Relaxed crystal structures

Pb5Zr3Ti2O15 (Cm), relaxed in HSE06:
{"group": "Cm", "cell": {"a": 17.197, "b": 5.776, "c": 7.193, "beta": 105.13}, "sites": [["Pb", "2a", 0, 0, 0], ["Pb", "2a", 0.1834, 0, 0.8027], ["Pb", "2a", 0.4005, 0, 0.6044], ["Pb", "2a", 0.589, 0, 0.4044], ["Pb", "2a", 0.7826, 0, 0.1904], ["Zr", "2a", 0.388, 0, 0.0521], ["Zr", "2a", 0.7888, 0, 0.6552], ["Zr", "2a", 0.9896, 0, 0.4513], ["Ti", "2a", 0.1927, 0, 0.2654], ["Ti", "2a", 0.5913, 0, 0.8618], ["O", "2a", 0.0903, 0, 0.3131], ["O", "2a", 0.2791, 0, 0.1207], ["O", "2a", 0.4891, 0, 0.9134], ["O", "2a", 0.6815, 0, 0.7245], ["O", "2a", 0.8799, 0, 0.5055], ["O", "4b", 0.0401, 0.2635, 0.6297], ["O", "4b", 0.1365, 0.2496, 0.0166], ["O", "4b", 0.2347, 0.2515, 0.4117], ["O", "4b", 0.3414, 0.2387, 0.8208], ["O", "4b", 0.4442, 0.2586, 0.2227]]}

BaTi6O13 (P-1), relaxed in HSE06:
{"group": "P-1", "cell": {"a": 7.473, "b": 7.521, "c": 9.882, "alpha": 72.54, "beta": 74.57, "gamma": 60.93}, "sites": [["Ba", "2i", 0.1769, 0.0323, 0.1319], ["Ti", "2i", 0.0908, 0.1548, 0.5034], ["Ti", "2i", 0.1809, 0.3717, 0.7513], ["Ti", "2i", 0.2553, 0.5059, 0.2795], ["Ti", "2i", 0.2922, 0.5397, 0.9816], ["Ti", "2i", 0.3694, 0.7248, 0.5016], ["Ti", "2i", 0.4168, 0.9155, 0.7689], ["O", "2i", 0.0486, 0.4135, 0.3743], ["O", "2i", 0.0646, 0.6712, 0.1417], ["O", "2i", 0.1016, 0.8738, 0.5985], ["O", "2i", 0.1341, 0.5386, 0.8725], ["O", "2i", 0.1918, 0.7105, 0.3765], ["O", "2i", 0.2216, 0.1508, 0.6402], ["O", "2i", 0.2382, 0.8284, 0.891], ["O", "2i", 0.3304, 0.989, 0.3892], ["O", "2i", 0.3471, 0.2913, 0.1404], ["O", "2i", 0.3703, 0.1306, 0.8518], ["O", "2i", 0.3815, 0.445, 0.6082], ["O", "2i", 0.444, 0.5826, 0.1161], ["O", "2i", 0.4849, 0.2767, 0.3655]]}

Pb5ZrTi4O15 (Cmm2), relaxed in HSE06:
{"group": "Cmm2", "cell": {"a": 5.468, "b": 27.351, "c": 4.583}, "sites": [["Pb", "2a", 0, 0, 0], ["Pb", "4e", 0, 0.2005, -0.0056], ["Pb", "4e", 0, 0.3982, 0.9961], ["Zr", "2b", 0, 0.5, 0.442], ["Ti", "4e", 0, 0.1025, 0.4387], ["Ti", "4e", 0, 0.2992, 0.437], ["O", "2b", 0, 0.5, 0.8632], ["O", "4c", 0.25, 0.25, 0.3312], ["O", "4e", 0, 0.1027, 0.8132], ["O", "4e", 0, 0.2998, 0.8112], ["O", "8f", 0.2411, 0.0527, 0.3324], ["O", "8f", 0.2488, 0.3486, 0.3285]]}

Pb5ZrTi4O15 (Cmm2), relaxed in HSEsol:
{"group": "Cmm2", "cell": {"a": 5.487, "b": 27.447, "c": 4.27}, "sites": [["Pb", "2a", 0, 0, 0], ["Pb", "4e", 0, 0.2005, 0.9936], ["Pb", "4e", 0, 0.3973, 0.9959], ["Zr", "2b", 0, 0.5, 0.4418], ["Ti", "4e", 0, 0.1026, 0.4494], ["Ti", "4e", 0, 0.299, 0.4476], ["O", "2b", 0, 0.5, 0.9018], ["O", "4c", 0.25, 0.25, 0.356], ["O", "4e", 0, 0.1032, 0.855], ["O", "4e", 0, 0.2997, 0.8532], ["O", "8f", 0.2399, 0.053, 0.3571], ["O", "8f", 0.2483, 0.3484, 0.3531]]}

Pb5Zr2Ti3O15 (Pmm2), relaxed in HSE06:
{"group": "Pmm2", "cell": {"a": 3.957, "b": 19.612, "c": 4.459}, "sites": [["Pb", "1a", 0, 0, 0], ["Pb", "2g", 0, 0.2088, 0.0001], ["Pb", "2g", 0, 0.4032, -0.0007], ["Zr", "2h", 0.5, 0.1048, 0.4393], ["Ti", "1d", 0.5, 0.5, 0.442], ["Ti", "2h", 0.5, 0.3064, 0.4425], ["O", "1b", 0, 0.5, 0.3456], ["O", "1c", 0.5, 0, 0.3478], ["O", "1d", 0.5, 0.5, 0.8266], ["O", "2g", 0, 0.1048, 0.3303], ["O", "2g", 0, 0.3061, 0.3446], ["O", "2h", 0.5, 0.1038, 0.8733], ["O", "2h", 0.5, 0.2104, 0.3386], ["O", "2h", 0.5, 0.3058, 0.8279], ["O", "2h", 0.5, 0.4033, 0.3341]]}

Pb5Zr2Ti3O15 (Cmm2), relaxed in HSE06:
{"group": "Cmm2", "cell": {"a": 5.58, "b": 27.896, "c": 4.402}, "sites": [["Pb", "2a", 0, 0, 0], ["Pb", "4e", 0, 0.2021, 0.9959], ["Pb", "4e", 0, 0.3999, 0.0013], ["Ti", "2b", 0, 0.5, 0.4463], ["Zr", "4e", 0, 0.1009, 0.4391], ["Ti", "4e", 0, 0.2985, 0.4417], ["O", "2b", 0, 0.5, 0.8378], ["O", "4c", 0.25, 0.25, 0.338], ["O", "4e", 0, 0.1001, 0.8825], ["O", "4e", 0, 0.2972, 0.833], ["O", "8f", 0.2582, 0.0487, 0.3461], ["O", "8f", 0.2401, 0.3473, 0.3466]]}

Bi2MgTiO6 (R3), relaxed in HSE06:
{"group": "R3", "cell": {"a": 5.584, "c": 14.046}, "sites": [["Bi", "3a", 0, 0, 0], ["Bi", "3a", 0, 0, 0.4932], ["Mg", "3a", 0, 0, 0.7144], ["Ti", "3a", 0, 0, 0.2143], ["O", "9b", 0.1074, 0.3631, 0.7792], ["O", "9b", 0.1146, 0.7762, 0.2755]]}
